Relaxed structures: MgLaCuAsP

In MgLaCuAsP, every Mg atom was replaced by Ca, Zn, Cd or Sn. Each began in the structure of MgLaCuAsP, and the atoms and the lattice relaxed within its symmetry.

MgLaCuAsP (Cm), relaxed in PBEsol (GPAW):
{"group": "Cm", "cell": {"a": 7.242, "b": 12.546, "c": 6.904, "beta": 90.13}, "sites": [["As", "2a", 0.1671, 0.5, 0.277], ["As", "4b", 0.3322, 0.3338, 0.763], ["Cu", "2a", 0.1531, 0.5, 0.6641], ["Cu", "4b", 0.1721, 0.1606, 0.6556], ["La", "2a", 0.0056, 0, 0.0023], ["La", "4b", 0.497, 0.1656, 0.0021], ["Mg", "2a", 0.3271, 0, 0.4032], ["Mg", "4b", 0.3382, 0.3292, 0.3966], ["P", "2a", 0.333, 0, 0.7631], ["P", "4b", 0.1677, 0.1662, 0.2743]]}

CaLaCuAsP (Cm), relaxed in r2SCAN (VASP):
{"group": "Cm", "cell": {"a": 7.375, "b": 12.773, "c": 7.949, "beta": 90.04}, "sites": [["As", "2a", 0.1654, 0.5, 0.7773], ["As", "4b", 0.3333, 0.3335, 0.241], ["Ca", "2a", 0.3243, 0, 0.5967], ["Ca", "4b", 0.3376, 0.3289, 0.6037], ["Cu", "2a", 0.1529, 0.5, 0.2725], ["Cu", "4b", 0.1735, 0.1599, 0.2706], ["La", "2a", 0.0029, 0, 0.0063], ["La", "4b", 0.4988, 0.1667, 0.0067], ["P", "2a", 0.3336, 0, 0.2359], ["P", "4b", 0.1672, 0.1661, 0.7873]]}

CdLaCuAsP (Cm), relaxed in r2SCAN (VASP):
{"group": "Cm", "cell": {"a": 7.321, "b": 12.681, "c": 7.218, "beta": 90.14}, "sites": [["As", "2a", 0.3335, 0, 0.7415], ["As", "4b", 0.1675, 0.1666, 0.2476], ["Cd", "2a", 0.1774, 0.5, 0.6018], ["Cd", "4b", 0.1595, 0.1726, 0.6116], ["Cu", "2a", 0.3488, 0, 0.3054], ["Cu", "4b", 0.3275, 0.3402, 0.2986], ["La", "2a", 0.4974, 0.5, 0.996], ["La", "4b", 0.0011, 0.3339, 0.9966], ["P", "2a", 0.1677, 0.5, 0.2438], ["P", "4b", 0.332, 0.3338, 0.755]]}

CdLaCuAsP (Cm), held on the lattice of MgLaCuAsP, relaxed in PBEsol (GPAW):
{"group": "Cm", "cell": {"a": 7.242, "b": 12.547, "c": 6.904, "beta": 90.13}, "sites": [["As", "2a", 0.3331, 0, 0.7296], ["As", "4b", 0.1679, 0.1664, 0.2395], ["Cd", "2a", 0.1771, 0.5, 0.6018], ["Cd", "4b", 0.1593, 0.1727, 0.6124], ["Cu", "2a", 0.3483, 0, 0.3232], ["Cu", "4b", 0.3279, 0.3398, 0.3218], ["La", "2a", 0.4962, 0.5, 0.9941], ["La", "4b", 0.0019, 0.3343, 0.9945], ["P", "2a", 0.1675, 0.5, 0.2359], ["P", "4b", 0.3319, 0.3338, 0.7431]]}

CdLaCuAsP (Cm), held on the lattice of MgLaCuAsP, relaxed in r2SCAN (VASP):
{"group": "Cm", "cell": {"a": 7.291, "b": 12.632, "c": 6.986, "beta": 90.1}, "sites": [["As", "2a", 0.1667, 0.5, 0.2678], ["As", "4b", 0.3325, 0.3335, 0.7594], ["Cd", "2a", 0.3228, 0, 0.3984], ["Cd", "4b", 0.3402, 0.3275, 0.3893], ["Cu", "2a", 0.1516, 0.5, 0.6792], ["Cu", "4b", 0.1726, 0.1599, 0.6826], ["La", "2a", 0.0034, 0, 0.0049], ["La", "4b", 0.4984, 0.1657, 0.0044], ["P", "2a", 0.3326, 0, 0.7622], ["P", "4b", 0.1678, 0.1662, 0.2544]]}
